Relaxed point defects in Mg3Ta4O12F2 (C2/c)

Each is one defect in a periodic cell, named by the atoms that it adds and removes. Nearby atoms may have rearranged, and its site needn't be the most stable one. Unless it was free, the lattice is the bulk crystal's, which may come from another functional.

Mg in place of one Ta atom (F16Mg25O96Ta31, charge -2, atomic moments summing to 0.8 μB), loosely relaxed in r2SCAN:
168
Lattice="0 -11.4129 0 0.8795 -5.7065 -10.0979 16.5997 2.8532 0.2392" pbc="T T T"
O 6.621 -10.799 -9.979
O 6.605 -5.112 -9.98
O 11.477 -12.093 -9.909
O 11.482 -6.382 -9.911
O 16.087 -12.019 -9.609
O 16.09 -6.31 -9.609
O 16.322 -9.217 -9.513
O 16.328 -3.498 -9.495
O 4.324 -14.975 -9.427
O 4.477 -12.135 -9.369
O 4.285 -9.275 -9.357
O 4.457 -6.43 -9.374
Mg 10.317 -10.553 -9.191
Mg 10.313 -4.845 -9.191
F 8.997 -14.839 -9.039
Ta 12.567 -13.266 -9.042
F 8.995 -9.138 -9.042
Ta 12.568 -7.557 -9.043
Mg 0.848 -16.19 -8.798
Mg 0.817 -10.508 -8.831
Ta 15.129 -10.4 -8.835
Ta 15.136 -4.689 -8.831
Ta 3.038 -7.54 -8.59
Ta 2.956 -13.345 -8.54
F 9.159 -11.998 -8.401
Ta 5.567 -10.446 -8.405
F 9.173 -6.301 -8.409
Ta 5.54 -4.698 -8.368
Mg 7.794 -7.707 -8.255
Mg 7.79 -13.41 -8.242
O 13.676 -9.284 -8.067
O 13.686 -3.572 -8.06
O 13.851 -12.144 -8.045
O 13.844 -6.429 -8.047
O 2.026 -14.841 -7.904
O 1.804 -12.05 -7.932
O 1.803 -6.384 -7.929
O 2.038 -9.162 -7.81
O 11.535 -13.648 -7.457
O 6.665 -9.263 -7.542
O 11.534 -7.943 -7.459
O 6.442 -6.353 -7.472
O 6.683 -3.54 -7.526
O 6.409 -12.025 -7.435
O 11.254 -10.736 -7.382
O 11.256 -5.027 -7.382
O 15.854 -10.8 -7.085
O 15.867 -5.101 -7.084
O 16.096 -7.904 -6.986
O 4.112 -13.522 -6.882
O 4.318 -5.066 -6.902
O 16.14 -2.181 -6.936
O 4.238 -10.7 -6.838
O 4.068 -7.866 -6.847
Mg 10.087 -12.271 -6.66
Mg 10.089 -6.573 -6.666
F 8.777 -13.696 -6.507
Ta 12.344 -9.56 -6.519
F 8.775 -7.999 -6.519
Ta 12.346 -3.854 -6.518
Ta 14.913 -12.416 -6.3
Mg 0.593 -12.335 -6.312
Ta 14.908 -6.721 -6.302
Mg 0.587 -6.624 -6.302
Ta 2.816 -9.575 -6.087
Mg 2.933 -3.787 -6.103
Ta 5.336 -12.429 -5.87
F 8.929 -10.821 -5.876
Ta 5.344 -6.647 -5.919
F 8.937 -5.124 -5.878
Mg 7.545 -9.406 -5.718
Mg 7.565 -3.718 -5.717
O 13.621 -10.691 -5.52
O 13.455 -7.839 -5.539
O 13.619 -4.988 -5.522
O 13.459 -2.126 -5.54
O 1.584 -10.735 -5.411
O 1.541 -5.056 -5.385
O 1.754 -13.619 -5.277
O 1.818 -7.953 -5.297
O 6.429 -7.841 -5.018
O 6.452 -2.171 -4.997
O 11.029 -12.087 -4.854
O 6.164 -10.783 -4.928
O 11.31 -9.176 -4.933
O 11.032 -6.384 -4.858
O 6.17 -5.076 -4.917
O 11.314 -3.47 -4.933
O 15.65 -6.316 -4.56
O 15.862 -9.201 -4.461
O 15.859 -3.51 -4.45
O 15.635 -0.601 -4.55
O 4.02 -12.117 -4.329
O 3.843 -9.271 -4.335
O 3.98 -6.399 -4.338
O 3.845 -3.536 -4.213
Mg 9.858 -10.539 -4.139
Mg 9.869 -4.844 -4.139
F 8.536 -9.119 -3.988
Ta 12.122 -7.559 -3.993
F 8.555 -3.421 -3.985
Ta 12.123 -1.85 -3.996
Mg 0.384 -10.536 -3.772
Ta 14.685 -10.391 -3.777
Mg 0.349 -4.772 -3.769
Ta 14.682 -4.702 -3.776
Ta 2.6 -7.55 -3.565
Ta 2.562 -1.898 -3.648
F 8.709 -6.284 -3.35
Ta 5.099 -4.68 -3.352
F 8.711 -0.581 -3.35
Ta 5.124 -10.426 -3.348
Mg 7.312 -7.674 -3.199
Mg 7.344 -1.993 -3.19
O 13.233 -9.28 -3.013
O 13.403 -6.436 -2.994
O 13.234 -3.578 -3.014
O 13.398 -0.723 -2.992
O 1.382 -12.101 -2.879
O 1.373 -6.363 -2.912
O 1.598 -9.164 -2.78
O 1.571 -3.46 -2.738
O 6.221 -9.251 -2.484
O 6.234 -3.54 -2.471
O 11.09 -7.945 -2.407
O 5.918 -6.33 -2.392
O 11.092 -2.238 -2.409
O 5.945 -0.622 -2.411
O 10.81 -10.733 -2.335
O 10.811 -5.033 -2.333
O 15.429 -5.104 -2.032
O 15.424 0.608 -2.035
O 15.663 -7.91 -1.93
O 15.655 -2.2 -1.927
O 3.793 -10.692 -1.806
O 3.637 -7.853 -1.837
O 3.788 -4.996 -1.771
O 3.616 -2.142 -1.753
Mg 9.645 -6.582 -1.618
Mg 9.654 -0.866 -1.617
Ta 11.902 -9.562 -1.468
F 8.319 -7.996 -1.47
Ta 11.901 -3.858 -1.471
F 8.336 -2.285 -1.461
Ta 14.473 -6.724 -1.252
Mg 0.165 -6.604 -1.259
Ta 14.466 -1.01 -1.254
Mg 0.173 -0.906 -1.261
Ta 2.366 -9.553 -1.035
Ta 2.38 -3.842 -1.031
Ta 4.886 -6.717 -0.801
F 8.501 -5.133 -0.828
Ta 4.908 -1.008 -0.818
F 8.498 0.578 -0.83
Mg 7.112 -9.441 -0.666
Mg 7.13 -3.731 -0.677
O 13.02 -7.842 -0.49
O 13.181 -4.987 -0.473
O 13.021 -2.133 -0.489
O 13.186 0.725 -0.472
O 1.157 -10.742 -0.362
O 1.148 -5.02 -0.365
O 1.412 -7.93 -0.286
O 1.374 -2.243 -0.214
O 6.013 -7.882 0.047
O 6.009 -2.188 0.038
O 10.875 -9.178 0.12
O 10.873 -3.47 0.115

Ta in place of one F atom (F15Mg24O96Ta33, charge +2), loosely relaxed in r2SCAN:
168
Lattice="0 -11.4129 0 0.8795 -5.7065 -10.0979 16.5997 2.8532 0.2392" pbc="T T T"
O 6.603 -10.813 -9.957
O 6.606 -5.118 -9.957
O 16.093 -12.018 -9.611
O 16.097 -6.296 -9.615
O 16.332 -9.211 -9.511
O 16.317 -3.505 -9.507
O 4.291 -14.991 -9.373
O 4.462 -12.133 -9.36
O 4.274 -9.261 -9.392
O 4.452 -6.427 -9.365
Mg 10.398 -10.435 -9.274
Mg 10.249 -5.098 -9.226
Ta 12.761 -13.299 -9.071
Ta 10.264 -13.676 -9.004
F 8.967 -9.157 -9.04
Ta 12.604 -7.572 -9.048
Mg 0.77 -16.201 -8.833
Mg 0.782 -10.506 -8.836
Ta 15.139 -10.392 -8.821
Ta 15.141 -4.709 -8.838
Ta 3.016 -13.254 -8.596
F 9.072 -11.997 -8.634
Ta 2.993 -7.546 -8.61
Ta 5.534 -10.386 -8.397
F 9.127 -6.386 -8.363
Ta 5.542 -4.744 -8.393
Mg 7.457 -13.333 -8.229
Mg 7.771 -7.746 -8.225
O 13.685 -9.267 -8.068
O 13.643 -3.54 -8.107
O 13.833 -12.048 -7.994
O 13.849 -6.412 -8.049
O 1.818 -12.067 -7.929
O 1.801 -6.357 -7.932
O 2.045 -14.865 -7.815
O 2.031 -9.158 -7.818
O 6.633 -9.241 -7.508
O 11.54 -7.955 -7.478
O 6.672 -3.577 -7.524
O 11.488 -13.626 -7.383
O 6.349 -11.976 -7.412
O 11.206 -10.726 -7.415
O 6.365 -6.341 -7.435
O 11.249 -5.045 -7.383
O 15.893 -10.794 -7.085
O 15.857 -5.087 -7.087
F 9.013 -13.723 -7.03
O 16.11 -7.9 -6.992
O 16.089 -2.182 -6.99
O 4.077 -13.54 -6.852
O 4.044 -7.847 -6.865
O 4.22 -10.688 -6.839
O 4.226 -4.997 -6.836
Mg 10.099 -6.632 -6.635
Mg 10.147 -12.147 -6.491
Ta 12.341 -9.569 -6.531
F 8.75 -8.034 -6.479
Ta 12.353 -3.902 -6.491
Ta 14.906 -12.404 -6.293
Mg 0.559 -12.317 -6.31
Ta 14.906 -6.732 -6.31
Mg 0.55 -6.602 -6.319
Ta 2.79 -9.565 -6.074
Ta 2.793 -3.86 -6.076
Ta 5.31 -6.726 -5.866
F 8.924 -5.161 -5.886
Ta 5.315 -12.397 -5.823
F 8.893 -10.848 -5.84
Mg 7.551 -9.427 -5.694
Mg 7.499 -3.849 -5.71
O 13.462 -7.852 -5.554
O 13.46 -2.145 -5.561
O 13.622 -10.687 -5.521
O 13.627 -5.001 -5.525
O 1.595 -10.757 -5.403
O 1.59 -5.041 -5.406
O 1.826 -13.655 -5.293
O 1.812 -7.953 -5.291
O 6.5 -2.163 -5.079
O 11.304 -9.166 -4.96
O 6.398 -7.904 -5.002
O 6.157 -10.789 -4.898
O 11.041 -6.384 -4.855
O 6.148 -5.122 -4.911
O 11.316 -3.468 -4.938
O 11.064 -12.04 -4.791
O 15.664 -6.306 -4.577
O 15.657 -0.589 -4.555
O 15.879 -9.2 -4.461
O 15.889 -3.498 -4.471
O 4.019 -12.122 -4.295
O 3.852 -9.275 -4.325
O 4 -6.421 -4.311
O 3.858 -3.559 -4.339
Mg 9.9 -4.82 -4.177
Mg 9.879 -10.488 -4.083
F 8.561 -3.397 -4.089
Ta 12.143 -7.558 -4.001
Ta 12.165 -1.847 -3.995
F 8.529 -9.092 -3.934
Mg 0.347 -10.502 -3.795
Ta 14.683 -10.384 -3.785
Mg 0.338 -4.792 -3.792
Ta 14.71 -4.692 -3.792
Ta 2.563 -7.549 -3.553
Ta 2.569 -1.837 -3.549
F 8.722 -0.58 -3.389
Ta 5.143 -10.377 -3.308
F 8.693 -6.318 -3.34
Ta 5.107 -4.703 -3.336
Mg 7.296 -7.657 -3.244
Mg 7.37 -1.981 -3.224
O 13.213 -9.296 -3.033
O 13.427 -6.424 -3.012
O 13.275 -3.56 -3.033
O 13.427 -0.719 -3
O 1.374 -12.065 -2.877
O 1.371 -6.357 -2.878
O 1.602 -9.163 -2.763
O 1.601 -3.454 -2.776
O 6.224 -3.526 -2.511
O 6.28 -9.22 -2.446
O 11.089 -7.94 -2.422
O 5.95 -6.321 -2.39
O 10.853 -4.994 -2.391
O 11.126 -2.242 -2.424
O 5.943 -0.608 -2.401
O 10.802 -10.725 -2.324
O 15.46 -5.085 -2.049
O 15.424 0.622 -2.034
O 15.69 -7.894 -1.946
O 15.678 -2.187 -1.933
O 3.81 -10.681 -1.784
O 3.627 -7.839 -1.811
O 3.797 -4.991 -1.786
O 3.623 -2.14 -1.81
Mg 9.737 -6.491 -1.718
Mg 9.69 -0.909 -1.672
Ta 11.911 -9.554 -1.475
Ta 11.955 -3.852 -1.495
F 8.335 -2.306 -1.506
Ta 14.508 -6.695 -1.281
Mg 0.129 -6.604 -1.257
Ta 14.477 -1.008 -1.27
Mg 0.112 -0.899 -1.265
Ta 2.355 -9.572 -1.023
F 8.492 -7.894 -1.02
Ta 2.348 -3.859 -1.035
F 8.545 -5.071 -0.888
F 8.438 0.477 -0.865
Ta 4.892 -6.706 -0.823
Ta 4.91 -1.017 -0.821
Mg 7.144 -3.718 -0.694
Mg 7.131 -9.5 -0.625
O 13.07 -7.862 -0.561
O 13.189 -5.012 -0.471
O 13.05 -2.143 -0.5
O 13.156 0.732 -0.46
O 1.157 -5.045 -0.352
O 1.154 -10.755 -0.35
O 1.368 -2.248 -0.253
O 1.39 -7.954 -0.241
O 5.976 -7.923 0.028
O 5.991 -2.198 0.042
O 10.765 -9.201 0.1
O 10.538 -6.469 0.105
O 10.916 -3.482 0.09
O 10.604 -0.746 0.148

Ta in place of one F atom (F15Mg24O96Ta33, charge +4), loosely relaxed in r2SCAN:
168
Lattice="0 -11.4129 0 0.8795 -5.7065 -10.0979 16.5997 2.8532 0.2392" pbc="T T T"
O 6.666 -5.083 -9.951
O 6.588 -10.786 -9.929
O 16.102 -12.049 -9.662
O 16.117 -6.341 -9.686
O 16.341 -9.227 -9.564
O 16.344 -3.521 -9.563
O 4.322 -14.976 -9.37
O 4.266 -9.231 -9.397
O 4.48 -6.383 -9.352
Mg 10.612 -5.088 -9.365
O 4.442 -12.097 -9.346
Mg 10.465 -10.418 -9.34
Ta 12.668 -13.235 -9.196
Ta 12.675 -7.642 -9.157
F 8.977 -9.212 -9.02
F 9.213 -3.8 -8.961
Mg 0.803 -16.211 -8.866
Mg 0.8 -10.513 -8.858
Ta 15.168 -10.42 -8.899
Ta 15.185 -4.743 -8.92
Ta 3.017 -13.246 -8.6
Ta 3.017 -7.522 -8.621
F 9.266 -6.383 -8.538
Ta 5.525 -10.336 -8.379
Ta 5.591 -4.701 -8.375
Mg 7.791 -7.692 -8.27
Mg 7.425 -13.243 -8.211
F 9.262 -12.792 -8.16
O 13.692 -9.304 -8.158
O 13.716 -3.561 -8.203
O 13.841 -12.153 -8.096
O 13.838 -6.437 -8.127
O 1.809 -12.063 -7.944
O 1.813 -6.344 -7.947
O 2.05 -14.864 -7.826
O 2.022 -9.132 -7.84
O 11.58 -7.983 -7.597
O 11.544 -13.576 -7.544
O 11.21 -10.677 -7.483
O 6.623 -9.173 -7.516
O 11.232 -5.057 -7.496
O 6.751 -3.524 -7.497
O 6.354 -11.912 -7.372
O 6.4 -6.295 -7.425
O 15.893 -10.825 -7.143
O 15.844 -5.117 -7.142
O 16.086 -7.932 -7.048
Ta 10.129 -3.428 -7.023
O 16.107 -2.207 -7.033
O 4.077 -13.522 -6.855
O 4.048 -7.823 -6.872
O 4.204 -10.663 -6.837
Mg 10.22 -6.771 -6.78
O 4.264 -4.958 -6.844
Mg 10.082 -11.966 -6.578
Ta 12.365 -9.562 -6.568
Ta 12.608 -3.825 -6.607
F 8.729 -7.928 -6.516
Ta 14.955 -12.405 -6.362
Ta 14.903 -6.754 -6.362
Mg 0.567 -6.621 -6.353
Mg 0.576 -12.319 -6.341
Ta 2.759 -9.543 -6.095
F 8.95 -4.88 -6.07
Ta 2.794 -3.859 -6.087
F 8.849 -2.211 -5.982
Ta 5.314 -6.705 -5.866
Ta 5.269 -12.346 -5.816
F 8.869 -10.736 -5.85
Mg 7.51 -9.356 -5.697
O 13.619 -10.726 -5.595
O 13.429 -7.874 -5.612
Mg 7.334 -3.713 -5.562
O 13.478 -2.203 -5.618
O 13.589 -5.101 -5.515
O 1.574 -10.751 -5.438
O 1.589 -5.047 -5.437
O 1.818 -13.659 -5.31
O 1.792 -7.944 -5.303
O 11.122 -3.424 -5.182
O 11.29 -9.167 -5.022
O 6.393 -7.861 -4.971
O 6.377 -2.113 -4.96
O 6.128 -10.75 -4.894
O 10.97 -6.386 -4.935
O 6.133 -5.109 -4.885
O 11.05 -12.037 -4.845
O 15.663 -6.349 -4.628
O 15.642 -0.618 -4.607
O 15.871 -9.213 -4.52
O 15.88 -3.529 -4.526
O 3.977 -12.084 -4.292
O 3.816 -9.257 -4.337
O 3.99 -6.411 -4.319
O 3.833 -3.559 -4.332
Mg 9.835 -10.481 -4.086
Ta 12.1 -7.543 -4.056
Mg 9.831 -4.913 -4.066
Ta 12.176 -1.847 -4.075
F 8.499 -9.101 -3.955
F 8.443 -3.565 -3.903
Mg 0.365 -10.513 -3.82
Ta 14.687 -10.394 -3.847
Mg 0.354 -4.816 -3.829
Ta 14.729 -4.743 -3.845
Ta 2.563 -7.552 -3.568
Ta 2.559 -1.851 -3.564
Ta 5.084 -10.375 -3.326
F 8.679 -6.34 -3.336
Ta 5.081 -4.699 -3.315
F 8.69 -0.581 -3.309
Mg 7.298 -7.694 -3.172
O 13.22 -3.62 -3.178
Mg 7.289 -1.965 -3.152
O 13.197 -9.318 -3.094
O 13.376 -0.742 -3.065
O 13.402 -6.463 -3.042
O 1.361 -12.074 -2.908
O 1.366 -6.361 -2.901
O 1.599 -9.165 -2.764
O 1.585 -3.457 -2.78
O 11.125 -2.384 -2.573
O 11.073 -7.992 -2.482
O 6.174 -3.52 -2.461
O 6.176 -9.203 -2.444
O 5.924 -6.302 -2.368
O 10.835 -5.141 -2.365
O 5.941 -0.575 -2.379
O 10.702 -10.766 -2.267
O 15.45 -5.125 -2.092
O 15.421 0.594 -2.112
O 15.674 -7.941 -1.998
O 15.667 -2.227 -2.01
O 3.796 -10.689 -1.764
O 3.615 -7.826 -1.805
O 3.775 -4.993 -1.765
O 3.622 -2.129 -1.816
Mg 9.832 -1.164 -1.818
Mg 9.635 -6.66 -1.618
Ta 11.984 -3.964 -1.588
Ta 11.917 -9.595 -1.546
F 8.326 -8.125 -1.385
F 8.318 -2.287 -1.444
Ta 14.514 -6.733 -1.328
Mg 0.149 -6.62 -1.295
Ta 14.499 -1.03 -1.336
Mg 0.139 -0.907 -1.303
Ta 2.355 -9.559 -1.024
Ta 2.325 -3.842 -1.035
Ta 4.842 -6.659 -0.82
F 8.469 -5.203 -0.794
Ta 4.89 -1.006 -0.821
Mg 7.108 -3.758 -0.663
Mg 6.94 -9.319 -0.637
O 13.02 -7.856 -0.595
O 13.078 -2.201 -0.609
O 13.22 -5.043 -0.53
O 13.187 0.695 -0.54
O 1.158 -10.757 -0.371
O 1.14 -5.043 -0.375
O 1.372 -2.228 -0.261
O 1.388 -7.952 -0.241
O 10.942 -3.508 -0.033
O 6.001 -2.17 0.035
O 10.639 -0.846 -0.016
O 10.894 -9.201 0.081
O 5.959 -7.832 0.083
O 10.601 -6.387 0.142

Ta in place of one F atom (F15Mg24O96Ta33, charge +6), loosely relaxed in r2SCAN:
168
Lattice="0 -11.4129 0 0.8795 -5.7065 -10.0979 16.5997 2.8532 0.2392" pbc="T T T"
O 11.541 -14.874 -9.933
O 11.417 -12.322 -9.856
O 6.603 -10.803 -9.937
O 6.584 -5.194 -9.917
O 16.085 -12.022 -9.604
O 16.36 -9.182 -9.554
O 16.104 -6.297 -9.646
F 9.079 -15.393 -9.52
O 16.289 -3.496 -9.521
O 4.313 -15.004 -9.368
O 4.252 -9.256 -9.396
O 4.428 -6.443 -9.369
O 4.482 -12.144 -9.342
Ta 10.181 -13.692 -9.187
Mg 10.409 -10.323 -9.231
Ta 12.645 -7.629 -9.076
Mg 10.482 -5.289 -9.088
Ta 13.021 -13.243 -9.03
F 8.952 -9.134 -9.035
Ta 15.177 -4.759 -8.878
Mg 0.809 -16.204 -8.835
Mg 0.831 -10.511 -8.841
Ta 15.199 -10.346 -8.835
F 9.176 -11.994 -8.715
Ta 3.024 -13.26 -8.593
Ta 2.972 -7.56 -8.62
Ta 5.513 -10.364 -8.387
F 9.157 -6.405 -8.376
Ta 5.488 -4.803 -8.354
Mg 7.738 -7.741 -8.224
Mg 7.225 -13.343 -8.15
O 13.704 -9.262 -8.087
O 13.835 -6.415 -8.076
O 13.632 -3.46 -8.136
O 13.871 -12.007 -7.989
O 1.819 -12.075 -7.935
O 1.779 -6.367 -7.947
O 2.05 -14.871 -7.817
O 1.994 -9.16 -7.823
O 11.423 -13.593 -7.679
O 6.611 -9.224 -7.507
O 11.552 -7.963 -7.516
O 6.655 -3.641 -7.506
F 9.022 -13.883 -7.436
O 6.342 -11.912 -7.357
O 11.247 -10.717 -7.417
O 6.346 -6.373 -7.419
O 11.276 -5.027 -7.363
O 15.914 -10.796 -7.088
O 15.821 -5.086 -7.098
O 16.097 -7.926 -7.029
O 16.092 -2.172 -7.001
O 4.085 -13.556 -6.854
O 4.011 -7.869 -6.874
O 4.196 -10.696 -6.832
O 4.202 -5.033 -6.823
Mg 10.061 -6.666 -6.587
Mg 10.175 -12.13 -6.545
Ta 12.357 -9.546 -6.509
F 8.746 -8.062 -6.485
Ta 12.418 -3.906 -6.473
Mg 0.603 -12.308 -6.311
Ta 14.917 -6.754 -6.337
Mg 0.587 -6.619 -6.327
Ta 15.001 -12.372 -6.236
Ta 2.769 -9.568 -6.089
Ta 2.787 -3.864 -6.075
F 8.877 -10.91 -5.859
Ta 5.275 -6.77 -5.859
F 8.932 -5.144 -5.901
Ta 5.283 -12.402 -5.802
Mg 7.527 -9.46 -5.715
Mg 7.43 -3.915 -5.664
O 13.435 -2.124 -5.672
O 13.645 -10.688 -5.519
O 13.447 -7.845 -5.547
O 13.612 -5.015 -5.529
O 1.583 -10.764 -5.407
O 1.582 -5.048 -5.418
O 1.817 -13.662 -5.297
O 1.797 -7.96 -5.28
O 6.5 -2.174 -5.106
O 6.375 -7.951 -5.03
O 11.301 -3.41 -5.037
O 6.152 -10.809 -4.885
O 11.307 -9.156 -4.949
O 6.135 -5.178 -4.892
O 11.05 -12.035 -4.803
O 11.042 -6.362 -4.847
O 15.662 -6.315 -4.602
O 15.874 -9.189 -4.473
O 15.885 -3.483 -4.508
O 15.694 -0.588 -4.511
O 4.014 -12.119 -4.27
O 3.83 -9.281 -4.333
O 3.996 -6.436 -4.295
O 3.857 -3.562 -4.344
Mg 9.892 -4.785 -4.193
Mg 9.831 -10.499 -4.101
F 8.576 -3.354 -4.112
Ta 12.205 -1.825 -4.052
Ta 12.136 -7.534 -4.002
F 8.528 -9.087 -3.949
Mg 0.39 -10.508 -3.795
Ta 14.708 -10.371 -3.781
Mg 0.403 -4.821 -3.784
Ta 14.76 -4.704 -3.816
Ta 2.552 -1.856 -3.552
Ta 2.571 -7.573 -3.549
Ta 5.101 -10.392 -3.34
Mg 7.27 -7.621 -3.323
F 8.697 -6.295 -3.344
Ta 5.097 -4.707 -3.338
F 8.698 -0.55 -3.301
Mg 7.323 -1.966 -3.226
O 13.308 -3.568 -3.098
O 13.176 -9.326 -3.014
O 13.435 -6.441 -2.992
O 13.426 -0.715 -3.016
O 1.364 -12.079 -2.879
O 1.382 -6.371 -2.881
O 1.596 -3.468 -2.78
O 1.604 -9.176 -2.748
O 6.253 -9.19 -2.518
O 6.233 -3.536 -2.523
O 11.184 -2.307 -2.503
O 11.09 -7.941 -2.387
O 5.963 -6.316 -2.375
O 10.913 -5.016 -2.42
O 5.954 -0.587 -2.365
O 10.7 -10.741 -2.257
O 15.496 -5.095 -2.058
O 15.685 -7.918 -1.959
O 15.692 -2.213 -1.967
O 15.405 0.627 -2.026
O 3.82 -10.687 -1.771
O 3.648 -7.847 -1.789
Mg 9.768 -6.434 -1.758
O 3.81 -5.014 -1.766
O 3.614 -2.172 -1.825
Mg 9.819 -1.132 -1.784
Ta 11.909 -9.588 -1.553
Ta 12.032 -3.883 -1.535
F 8.317 -2.273 -1.477
Ta 14.576 -6.661 -1.31
Mg 0.201 -6.611 -1.259
Ta 14.508 -1.037 -1.313
Mg 0.144 -0.905 -1.261
Ta 2.364 -9.582 -1.011
F 8.548 -7.806 -0.972
Ta 2.346 -3.864 -1.036
F 8.644 -5.051 -0.859
Ta 4.883 -6.665 -0.828
Ta 4.879 -1.065 -0.826
Mg 6.659 -9.509 -0.696
Mg 7.131 -3.737 -0.692
O 13.039 -7.865 -0.543
O 13.081 -2.171 -0.536
O 1.151 -10.763 -0.352
O 1.167 -5.06 -0.356
O 13.206 -5.048 -0.449
O 13.086 0.758 -0.443
O 1.346 -2.267 -0.264
O 1.397 -7.967 -0.234
O 10.967 -3.523 0.04
O 5.972 -2.226 0.04
O 6.052 -7.853 0.066
O 10.602 -0.842 0.05

Ta in place of one F atom (F15Mg24O96Ta33, charge -2), loosely relaxed in r2SCAN:
168
Lattice="0 -11.4129 0 0.8795 -5.7065 -10.0979 16.5997 2.8532 0.2392" pbc="T T T"
O 11.361 -12.217 -9.939
O 6.61 -10.803 -9.94
O 6.611 -5.109 -9.947
O 16.176 -6.407 -9.708
O 16.119 -12.009 -9.636
O 16.348 -9.23 -9.551
O 16.408 -3.545 -9.562
O 4.29 -14.993 -9.374
O 4.458 -12.126 -9.352
O 4.29 -9.279 -9.385
O 4.459 -6.44 -9.358
Mg 10.44 -10.501 -9.261
Mg 10.309 -5.077 -9.204
Ta 10.427 -13.709 -8.979
F 8.972 -9.194 -9.013
Ta 12.621 -7.577 -9.05
Ta 12.884 -13.499 -8.892
Ta 15.262 -4.81 -8.914
Ta 15.129 -10.391 -8.804
Mg 17.316 -13.366 -8.631
Ta 3.007 -13.256 -8.604
Mg 17.332 -7.701 -8.616
Ta 2.998 -7.558 -8.601
F 9.13 -12.059 -8.403
Ta 5.552 -10.391 -8.374
F 9.152 -6.393 -8.387
Ta 5.536 -4.743 -8.387
Mg 7.581 -13.385 -8.177
Mg 7.816 -7.748 -8.206
O 13.8 -3.83 -8.232
O 13.8 -11.871 -8.147
O 13.684 -9.226 -8.073
O 13.919 -6.472 -8.103
O 1.821 -12.075 -7.92
O 1.82 -6.357 -7.932
O 2.051 -14.874 -7.829
O 2.059 -9.176 -7.823
O 6.644 -9.235 -7.481
O 11.54 -7.902 -7.485
O 6.63 -3.575 -7.501
O 6.352 -12.002 -7.414
O 11.14 -10.647 -7.384
O 6.371 -6.343 -7.427
O 11.229 -4.945 -7.392
O 11.192 -13.39 -7.206
O 15.904 -10.804 -7.115
O 15.983 -5.167 -7.139
O 16.04 -2.197 -7.066
O 16.109 -7.906 -6.98
O 4.065 -7.835 -6.85
O 4.067 -13.533 -6.849
O 4.231 -10.681 -6.826
O 4.222 -4.998 -6.824
Ta 12.384 -3.61 -6.725
Mg 10.166 -6.518 -6.647
F 8.621 -13.576 -6.487
Ta 14.71 -12.487 -6.475
Ta 12.329 -9.543 -6.54
F 8.752 -7.953 -6.453
Mg 9.984 -12.086 -6.441
Ta 14.897 -6.695 -6.316
Ta 2.782 -9.563 -6.063
Mg 17.092 -9.482 -6.083
Ta 2.778 -3.859 -6.081
Mg 17.081 -3.734 -6.125
F 8.9 -5.133 -5.867
Ta 5.308 -12.393 -5.819
F 8.851 -10.725 -5.776
Ta 5.329 -6.702 -5.847
Mg 7.576 -3.723 -5.7
O 13.586 -10.726 -5.602
Mg 7.554 -9.339 -5.644
O 13.464 -7.852 -5.579
O 13.699 -4.974 -5.601
O 1.597 -10.759 -5.401
O 1.577 -5.043 -5.43
O 13.439 -2.181 -5.416
O 1.829 -13.657 -5.295
O 1.829 -7.944 -5.302
O 11.291 -9.152 -4.972
O 6.404 -2.166 -4.98
O 6.154 -10.776 -4.89
O 6.409 -7.855 -4.932
O 6.152 -5.081 -4.911
O 11.245 -3.429 -4.915
O 10.996 -11.991 -4.763
O 11.038 -6.397 -4.843
O 15.672 -6.325 -4.584
O 15.587 -0.65 -4.645
O 15.886 -9.25 -4.468
O 15.905 -3.529 -4.502
O 4.005 -12.111 -4.292
O 3.862 -9.274 -4.319
O 4.009 -6.407 -4.301
O 3.845 -3.569 -4.33
Mg 9.953 -4.797 -4.189
Mg 9.918 -10.443 -4.045
Ta 12.165 -7.565 -4.007
F 8.518 -3.431 -3.981
Ta 12.029 -1.909 -4.038
Ta 14.69 -10.495 -3.857
F 8.531 -9.064 -3.888
Ta 14.638 -4.681 -3.874
Mg 16.878 -7.662 -3.579
Ta 2.561 -7.541 -3.556
Mg 16.845 -1.937 -3.627
Ta 2.569 -1.843 -3.549
F 8.693 -0.559 -3.364
Ta 5.15 -10.37 -3.292
F 8.709 -6.286 -3.332
Ta 5.119 -4.69 -3.33
Mg 7.379 -1.979 -3.183
O 13.237 -9.319 -3.106
Mg 7.359 -7.649 -3.129
O 13.43 -6.418 -3.042
O 13.257 -3.571 -3.009
O 13.396 -0.736 -3.012
O 1.387 -12.06 -2.885
O 1.383 -6.345 -2.894
O 1.617 -9.163 -2.776
O 1.604 -3.46 -2.779
O 6.21 -3.518 -2.463
O 6.267 -9.224 -2.409
O 11.126 -7.945 -2.437
O 5.952 -6.305 -2.374
O 10.843 -5.005 -2.375
O 11.088 -2.251 -2.371
O 5.942 -0.605 -2.389
O 10.832 -10.715 -2.317
O 15.452 -5.099 -2.113
O 15.47 0.571 -2.108
O 15.71 -7.879 -1.957
O 15.684 -2.216 -2.004
O 3.815 -10.68 -1.773
O 3.635 -7.826 -1.809
O 3.803 -4.982 -1.78
O 3.635 -2.128 -1.808
Mg 9.793 -6.53 -1.704
Mg 9.727 -0.881 -1.663
Ta 11.996 -9.563 -1.469
Ta 11.958 -3.863 -1.485
F 8.328 -2.283 -1.462
Ta 14.437 -1.052 -1.355
Ta 14.487 -6.696 -1.284
F 8.43 -7.908 -1.228
Mg 16.649 -3.766 -1.078
Mg 16.676 1.944 -1.087
Ta 2.351 -9.566 -1.031
Ta 2.337 -3.869 -1.036
F 8.44 0.457 -0.857
Ta 4.897 -6.701 -0.804
F 8.507 -5.113 -0.846
Ta 4.917 -1.013 -0.803
Mg 7.17 -3.719 -0.668
Mg 7.21 -9.464 -0.555
O 13.153 -7.927 -0.589
O 13.269 0.639 -0.554
O 13.221 -5.007 -0.527
O 13.055 -2.181 -0.511
O 1.177 -10.761 -0.358
O 1.174 -5.073 -0.361
O 1.397 -7.951 -0.253
O 1.393 -2.251 -0.254
O 10.793 -9.204 -0.011
O 5.964 -7.902 0.067
O 10.914 -3.496 0.112
O 6.004 -2.189 0.066
O 10.63 -0.737 0.14
